Relaxed structures: Fm-3m DyH2(111) on Fd-3m LaPt2(111)

7 cells of DyH2(111) on 3 of LaPt2(111), with [2-31] along [1-21]; the film is strained by −1.2% and −1.2% in the plane and +0.5% along its normal. The learned potential PET-MAD placed the film on the substrate, for up to three pairs of terminations. DFT then relaxed up to 6 Å on each side of the interface, with the rest of the substrate held and the rest of the film rigid, and the same atoms of each slab alone.

The interface (28 Dy, 56 H, 18 La and 36 Pt atoms), relaxed in r2SCAN+rVV10:
138
Lattice="0 9.554 0 -8.274 -4.777 0 0 0 38.4" pbc="T T F"
La -2.763 -1.581 6.578
La -5.521 3.196 6.578
La -0.005 3.196 6.578
Pt -5.511 -1.576 8.089
Pt -6.874 0.794 8.092
Pt -4.138 0.788 8.084
Pt -1.358 0.794 8.092
Pt -8.269 3.201 8.089
Pt -2.753 3.201 8.089
Pt -6.896 5.565 8.084
Pt -4.116 5.571 8.092
Pt -1.38 5.565 8.084
La -8.273 -1.588 9.854
La -2.757 -1.588 9.854
La -5.515 3.189 9.854
Pt -5.516 -3.186 10.348
Pt -2.758 1.591 10.348
Pt 0 6.368 10.348
La -5.519 0.003 10.91
La -0.003 0.003 10.91
La -2.76 4.78 10.91
Pt -6.895 -2.388 12.596
Pt -4.137 -2.388 12.596
Pt -2.758 0 12.596
Pt -6.895 2.389 12.596
Pt -4.137 2.389 12.596
Pt -1.379 2.389 12.596
Pt -5.516 4.777 12.596
Pt 0 4.777 12.596
Pt -1.379 7.165 12.596
La -5.5 -0.026 14.302
La -0.021 0.001 14.298
La -2.728 4.798 14.309
Pt -8.272 -1.594 14.836
Pt -2.756 -1.591 14.796
Pt -5.499 3.182 14.927
La -8.205 1.629 15.4
La -2.811 1.626 15.393
La -5.511 6.3 15.389
Pt -4.12 -0.768 16.979
Pt -2.782 6.367 16.973
Pt -1.359 8.731 16.974
Pt -8.22 -3.205 17.071
Pt -6.899 -0.741 17.065
Pt -1.425 3.938 17.076
Pt -5.466 1.621 17.269
Pt -6.895 3.928 17.258
Pt -4.186 4.017 17.274
La -5.711 -2.932 18.732
La -2.448 1.621 18.734
La -0.101 6.06 18.737
Pt -5.149 0.109 19.418
Pt -3.052 5.072 19.419
Pt -0.089 9.171 19.416
Dy -5.515 3.196 19.937
H -1.274 -0.096 20.648
H -4.798 -1.044 20.662
H -2.192 5.925 20.654
H -7.261 1.741 20.864
H -3.398 2.404 20.857
H -5.897 5.418 20.863
H -0.007 3.191 20.977
Dy -7.839 -3.656 21.788
Dy -6.703 -0.19 21.791
Dy -3.314 0.485 21.843
Dy -2.009 3.845 21.791
Dy -4.269 6.461 21.829
Dy -0.701 7.418 21.831
H -2.759 -1.584 22.433
H -6.236 -2.306 22.514
H -1.637 1.779 22.512
H -0.404 5.309 22.514
H -5.186 1.164 22.591
H -7.452 3.904 22.594
H -3.947 4.492 22.582
H -7.847 -3.623 24.011
H -6.725 -0.195 24.011
H -3.172 0.472 24.02
H -1.981 3.837 24.01
H -4.34 6.573 24.012
H -0.763 7.291 24.012
H -5.523 3.187 24.253
Dy -6.297 -2.243 24.786
Dy -2.762 -1.594 24.764
Dy -5.139 1.146 24.768
Dy -1.56 1.808 24.782
Dy -7.481 3.886 24.769
Dy -3.946 4.537 24.76
Dy -0.426 5.228 24.79
H -7.116 1.823 25.538
H -3.533 2.491 25.541
H -0.003 3.191 25.546
H -5.904 5.26 25.538
H -4.713 -0.906 25.554
H -1.192 -0.229 25.554
H -2.372 5.93 25.554
H -6.3 -2.275 27.004
H -5.118 1.137 27.004
H -1.572 1.82 27.004
H -7.482 3.867 27.004
H -3.936 4.549 27.004
H -0.39 5.232 27.004
H -2.754 7.961 27.004
Dy -8.269 -1.593 27.767
Dy -4.723 -0.91 27.767
Dy -1.177 -0.228 27.767
Dy -7.087 1.819 27.767
Dy -3.541 2.502 27.767
Dy -5.905 5.232 27.767
Dy -2.359 5.914 27.767
H -7.877 -3.64 28.562
H -6.695 -0.228 28.562
H -3.149 0.455 28.562
H -5.513 3.185 28.562
H -1.967 3.867 28.562
H -4.331 6.597 28.562
H -0.785 7.279 28.562
H -8.268 -1.589 30.044
H -4.722 -0.906 30.044
H -1.176 -0.224 30.044
H -7.086 1.824 30.044
H -3.54 2.506 30.044
H -5.904 5.236 30.044
H -2.358 5.918 30.044
Dy -7.875 -3.641 30.754
Dy -6.694 -0.229 30.754
Dy -3.147 0.454 30.754
Dy -5.511 3.183 30.754
Dy -1.965 3.866 30.754
Dy -4.33 6.595 30.754
Dy -0.783 7.278 30.754
H -6.307 -2.275 31.706
H -2.761 -1.593 31.706
H -5.125 1.137 31.706
H -1.579 1.82 31.706
H -7.489 3.867 31.706
H -3.943 4.549 31.706
H -0.397 5.232 31.706

The strained slab of Fm-3m DyH2(111) alone (28 Dy and 56 H atoms), relaxed in r2SCAN+rVV10:
84
Lattice="0 9.554 0 -8.274 -4.777 0 0 0 24" pbc="T T F"
H -4.729 -0.9 6.643
H -1.183 -0.218 6.643
H -7.093 1.829 6.643
H -3.547 2.512 6.643
H -0.001 3.194 6.643
H -5.911 5.242 6.643
H -2.365 5.924 6.643
Dy -7.881 -3.629 7.603
Dy -6.699 -0.217 7.603
Dy -3.153 0.465 7.603
Dy -5.518 3.195 7.603
Dy -1.972 3.877 7.603
Dy -4.335 6.607 7.603
Dy -0.789 7.289 7.603
H -6.304 -2.265 8.249
H -2.758 -1.583 8.249
H -5.122 1.147 8.249
H -1.576 1.829 8.249
H -7.486 3.876 8.249
H -3.94 4.559 8.249
H -0.394 5.241 8.249
H -7.879 -3.627 9.747
H -6.697 -0.214 9.747
H -3.151 0.468 9.747
H -5.515 3.198 9.746
H -1.969 3.88 9.747
H -4.333 6.61 9.747
H -0.787 7.292 9.747
Dy -6.303 -2.259 10.511
Dy -2.756 -1.577 10.511
Dy -5.12 1.153 10.511
Dy -1.574 1.835 10.511
Dy -7.484 3.882 10.511
Dy -3.939 4.565 10.511
Dy -0.393 5.247 10.511
H -8.272 -1.574 11.289
H -4.726 -0.891 11.289
H -1.18 -0.209 11.289
H -7.09 1.838 11.289
H -3.544 2.521 11.289
H -5.908 5.251 11.289
H -2.362 5.933 11.289
H -6.302 -2.265 12.736
H -2.756 -1.583 12.736
H -5.12 1.147 12.736
H -1.574 1.829 12.736
H -7.484 3.877 12.736
H -3.938 4.559 12.736
H -0.392 5.242 12.736
Dy -8.271 -1.583 13.499
Dy -4.725 -0.9 13.499
Dy -1.179 -0.218 13.499
Dy -7.089 1.829 13.499
Dy -3.543 2.512 13.499
Dy -5.907 5.241 13.499
Dy -2.361 5.924 13.499
H -7.879 -3.63 14.294
H -6.697 -0.218 14.294
H -3.151 0.465 14.294
H -5.515 3.195 14.294
H -1.969 3.877 14.294
H -4.333 6.607 14.294
H -0.787 7.289 14.294
H -8.27 -1.579 15.776
H -4.724 -0.896 15.776
H -1.178 -0.214 15.776
H -7.088 1.833 15.776
H -3.542 2.516 15.776
H -5.906 5.245 15.776
H -2.36 5.928 15.776
Dy -7.878 -3.631 16.486
Dy -6.696 -0.219 16.486
Dy -3.15 0.463 16.486
Dy -5.514 3.193 16.486
Dy -1.968 3.876 16.486
Dy -4.332 6.605 16.486
Dy -0.786 7.288 16.486
H -6.309 -2.265 17.438
H -2.763 -1.583 17.438
H -5.127 1.147 17.438
H -1.581 1.83 17.438
H -7.491 3.877 17.438
H -3.945 4.559 17.438
H -0.399 5.242 17.438

The interface (28 Dy, 56 H, 18 La and 36 Pt atoms), relaxed in r2SCAN+rVV10:
138
Lattice="0 9.554 0 -8.274 -4.777 0 0 0 38.4" pbc="T T F"
Pt -6.918 -3.99 7.093
Pt -5.517 -1.558 7.097
Pt -6.87 0.788 7.092
Pt -4.16 0.787 7.093
Pt -1.354 0.788 7.092
Pt -2.759 3.219 7.097
Pt -4.112 5.565 7.092
Pt -1.402 5.564 7.093
Pt -0.001 7.996 7.097
La -2.761 -1.589 8.14
La -5.519 3.188 8.14
La -0.003 3.188 8.14
Pt -2.759 1.59 9.273
Pt -5.517 6.367 9.273
Pt -0.001 6.367 9.273
La -5.52 0.001 9.755
La -0.004 0.001 9.755
La -2.762 4.778 9.755
Pt -6.895 -2.388 11.467
Pt -4.137 -2.388 11.467
Pt -2.758 0 11.467
Pt -6.895 2.389 11.467
Pt -4.137 2.389 11.467
Pt -1.379 2.389 11.467
Pt -5.516 4.777 11.467
Pt 0 4.777 11.467
Pt -1.379 7.165 11.467
La -5.516 0 13.156
La 0 0 13.156
La -2.758 4.777 13.156
Pt -5.524 3.208 13.687
Pt -0.033 3.188 13.682
Pt -2.745 7.944 13.683
La -5.517 -3.175 14.294
La -8.268 1.596 14.301
La -2.767 1.589 14.294
Pt -8.244 -3.22 15.934
Pt -6.878 -0.788 15.875
Pt -4.133 -0.772 15.886
Pt -1.35 -0.758 15.942
Pt -5.518 1.59 15.898
Pt -4.135 3.995 15.944
Pt -6.934 3.974 15.984
Pt -1.377 3.97 15.974
Pt -2.733 6.376 15.96
La -2.717 1.87 17.713
La -5.28 6.205 17.711
La -0.244 6.25 17.744
Pt -5.521 -0.004 18.155
Pt -2.786 4.806 18.427
La -7.958 -1.768 18.471
La -2.76 -1.261 18.463
La -5.758 3.03 18.496
Pt -8.255 4.747 19.218
H -7.187 -1.449 20.73
H -3.426 -0.789 20.728
H -5.878 2.145 20.739
H -2.245 2.613 20.654
H -4.838 5.37 20.661
H -1.122 6.226 20.653
Dy -5.498 -0.029 21.055
Dy -3.172 6.663 21.337
Dy -6.728 -3.527 21.405
Dy -1.853 0.643 21.401
Dy -7.901 2.775 21.413
Dy -4.189 3.39 21.373
Dy -0.842 4.152 21.371
H -5.133 -2.066 22.063
H -7.43 0.67 22.075
H -3.917 1.284 22.072
H -0.386 2.137 22.162
H -6.169 4.008 22.16
H -2.737 4.744 22.194
H -1.661 8.081 22.154
H -8.249 4.745 22.532
H -5.49 -0.033 23.499
H -6.666 -3.417 23.605
H -1.973 0.64 23.607
H -7.84 2.679 23.611
H -4.299 3.365 23.573
H -0.754 4.079 23.571
H -3.147 6.788 23.555
Dy -5.105 -2.068 24.35
Dy -7.45 0.651 24.354
Dy -3.925 1.323 24.354
Dy -0.393 2.032 24.382
Dy -6.261 4.071 24.383
Dy -2.736 4.748 24.377
Dy -1.562 8.132 24.38
H -7.071 -1.393 25.098
H -3.519 -0.717 25.098
H -5.881 2.021 25.102
H -2.348 2.699 25.12
H -8.251 4.747 25.125
H -4.704 5.44 25.119
H -1.147 6.106 25.121
H -5.092 -2.083 26.575
H -7.456 0.647 26.575
H -3.91 1.329 26.575
H -0.364 2.012 26.575
H -6.274 4.059 26.575
H -2.728 4.742 26.575
H -1.546 8.154 26.575
Dy -7.061 -1.4 27.338
Dy -3.515 -0.718 27.338
Dy -5.879 2.012 27.338
Dy -2.333 2.694 27.338
Dy -8.243 4.741 27.338
Dy -4.697 5.424 27.338
Dy -1.151 6.106 27.338
H -6.669 -3.447 28.134
H -5.487 -0.035 28.134
H -1.941 0.647 28.134
H -7.851 2.695 28.134
H -4.305 3.377 28.134
H -0.759 4.059 28.134
H -3.123 6.789 28.134
H -7.06 -1.396 29.616
H -3.514 -0.714 29.616
H -5.878 2.016 29.616
H -2.332 2.698 29.616
H -8.242 4.745 29.616
H -4.696 5.428 29.616
H -1.15 6.11 29.616
Dy -6.668 -3.449 30.326
Dy -5.486 -0.036 30.326
Dy -1.94 0.646 30.326
Dy -7.85 2.693 30.326
Dy -4.304 3.376 30.326
Dy -0.758 4.058 30.326
Dy -3.122 6.788 30.326
H -5.099 -2.083 31.277
H -7.463 0.647 31.277
H -3.917 1.33 31.277
H -0.371 2.012 31.277
H -6.281 4.059 31.277
H -2.735 4.742 31.277
H -1.553 8.154 31.277

The interface (28 Dy, 56 H, 18 La and 36 Pt atoms), relaxed in r2SCAN+rVV10:
138
Lattice="0 9.554 0 -8.274 -4.777 0 0 0 40.32" pbc="T T F"
Pt -8.26 -4.752 7.326
Pt -5.502 0.025 7.326
Pt -2.744 4.802 7.326
La -2.762 -1.587 7.619
La -5.52 3.19 7.619
La -0.004 3.19 7.619
Pt -5.523 -1.592 9.533
Pt -6.891 0.802 9.538
Pt -4.13 0.787 9.543
Pt -1.375 0.802 9.538
Pt -2.765 3.185 9.533
Pt -6.888 5.564 9.543
Pt -4.133 5.579 9.538
Pt -1.372 5.564 9.543
Pt -0.007 7.962 9.533
La -2.759 -1.593 11.148
La -5.518 3.184 11.148
La -0.002 3.184 11.148
Pt -2.759 1.59 11.761
Pt -5.517 6.367 11.761
Pt -0.001 6.367 11.761
La -5.52 -0.001 12.312
La -0.004 -0.001 12.312
La -2.762 4.776 12.312
Pt -6.895 -2.388 13.99
Pt -4.137 -2.388 13.99
Pt -2.758 0 13.99
Pt -6.895 2.389 13.99
Pt -4.137 2.389 13.99
Pt -1.379 2.389 13.99
Pt -5.516 4.777 13.99
Pt 0 4.777 13.99
Pt -1.379 7.165 13.99
La -5.509 -0.005 15.694
La -0.011 -0.007 15.692
La -2.757 4.793 15.688
Pt -2.753 -1.588 16.24
Pt -5.513 3.18 16.225
Pt -8.266 -1.603 16.265
La -5.542 -3.182 16.733
La -8.265 1.574 16.734
La -2.755 1.618 16.73
Pt -5.531 1.569 18.425
Pt -6.918 4.003 18.413
Pt -4.117 3.991 18.417
Pt -6.897 -0.792 18.52
Pt -4.174 -0.818 18.467
Pt -1.391 -0.747 18.474
Pt -0.004 1.59 18.522
Pt -1.391 3.986 18.499
Pt -2.726 6.357 18.469
La -2.759 1.52 19.964
La -5.44 6.389 19.961
La -0.049 6.409 19.962
H -6.223 -2.388 22.177
H -5.043 1.196 22.225
H -1.648 1.778 22.168
H -7.409 3.736 22.204
H -4.019 4.504 22.21
H -0.33 5.288 22.167
H -2.738 7.926 22.25
Dy -8.246 -1.626 22.937
Dy -4.668 -0.907 23.003
Dy -1.143 -0.312 22.99
Dy -2.388 5.886 22.994
Dy -7.046 1.78 23.188
Dy -3.523 2.479 23.194
Dy -5.891 5.18 23.185
H -7.894 -3.653 23.727
H -6.676 -0.311 23.73
H -1.901 3.853 23.732
H -3.098 0.412 23.79
H -4.319 6.584 23.786
H -0.782 7.222 23.783
H -5.49 3.148 23.851
H -8.25 -1.626 25.149
H -4.688 -0.951 25.201
H -1.174 -0.27 25.198
H -2.341 5.899 25.199
H -7.068 1.775 25.307
H -3.512 2.475 25.312
H -5.895 5.205 25.305
Dy -7.891 -3.666 25.998
Dy -6.668 -0.289 26.004
Dy -3.137 0.417 26.027
Dy -1.927 3.86 26.001
Dy -4.304 6.568 26.025
Dy -0.771 7.254 26.024
Dy -5.494 3.152 26.066
H -6.286 -2.322 26.78
H -5.101 1.093 26.793
H -1.56 1.802 26.78
H -7.473 3.847 26.791
H -3.902 4.523 26.792
H -0.353 5.203 26.781
H -2.732 7.931 26.783
H -7.857 -3.682 28.239
H -6.675 -0.27 28.239
H -3.129 0.412 28.239
H -5.493 3.142 28.239
H -1.947 3.824 28.239
H -4.311 6.554 28.239
H -0.765 7.237 28.239
Dy -6.28 -2.318 29.002
Dy -5.098 1.095 29.002
Dy -1.552 1.777 29.002
Dy -7.462 3.824 29.002
Dy -3.916 4.507 29.002
Dy -0.37 5.189 29.002
Dy -2.734 7.919 29.002
H -8.252 -1.635 29.798
H -4.706 -0.952 29.798
H -1.16 -0.27 29.798
H -7.07 1.777 29.798
H -3.524 2.46 29.798
H -5.888 5.19 29.798
H -2.342 5.872 29.798
H -6.279 -2.313 31.28
H -5.097 1.099 31.28
H -1.551 1.781 31.28
H -7.461 3.828 31.28
H -3.915 4.511 31.28
H -0.369 5.193 31.28
H -2.733 7.923 31.28
Dy -8.251 -1.636 31.989
Dy -4.705 -0.954 31.989
Dy -1.159 -0.271 31.989
Dy -7.069 1.776 31.989
Dy -3.523 2.458 31.989
Dy -5.887 5.188 31.989
Dy -2.341 5.871 31.989
H -7.864 -3.682 32.941
H -6.682 -0.27 32.941
H -3.136 0.412 32.941
H -5.5 3.142 32.941
H -1.954 3.824 32.941
H -4.318 6.554 32.941
H -0.772 7.237 32.941
